Relaxed structures from a DFT study of gaseous CuCp(OH); name: (cyclopentadienyl)(hydroxo)copper

They can include metastable forms and fragments. An ion may have rearranged or come apart. Learned potentials proposed many of the starting structures.

The neutral form of CuCp(OH) (5 C, 1 Cu, 6 H and 1 O atoms, doublet), relaxed in ωB97X-D3(BJ):
13
pbc="F F F"
Cu -0.701 -0.105 -0.865
C -0.216 -0.683 1.284
C 0.843 -1.107 0.475
C 1.372 0.052 -0.206
C 0.666 1.199 0.242
C -0.36 0.744 1.114
H -0.853 -1.314 1.903
H 1.19 -2.132 0.345
H 2.209 0.047 -0.906
H 0.844 2.229 -0.065
H -1.099 1.37 1.615
O -1.857 -0.507 -2.157
H -2.037 0.207 -2.779

The cation of CuCp(OH) (5 C, 1 Cu, 6 H and 1 O atoms, charge +1, triplet), relaxed in ωB97X-D3(BJ):
13
pbc="F F F"
Cu -0.72 -0.255 -0.831
C -0.244 -0.643 1.298
C 0.879 -1.085 0.46
C 1.394 0.035 -0.208
C 0.647 1.187 0.23
C -0.393 0.738 1.133
H -0.854 -1.291 1.931
H 1.234 -2.114 0.37
H 2.235 0.046 -0.903
H 0.817 2.219 -0.085
H -1.133 1.375 1.62
O -1.8 -0.442 -2.183
H -2.062 0.229 -2.831

The anion of CuCp(OH) (5 C, 1 Cu, 6 H and 1 O atoms, charge -1, singlet), relaxed in ωB97X-D3(BJ):
13
pbc="F F F"
Cu -0.329 0.189 -1.487
C -0.395 -0.514 1.544
C 0.691 -1.043 0.811
C 1.222 -0.004 -0.003
C 0.44 1.18 0.24
C -0.556 0.845 1.201
H -1.041 -1.081 2.222
H 1.055 -2.073 0.846
H 2.153 -0.052 -0.577
H 0.679 2.189 -0.11
H -1.322 1.523 1.587
O -1.352 -0.12 -3.004
H -1.245 -1.039 -3.271
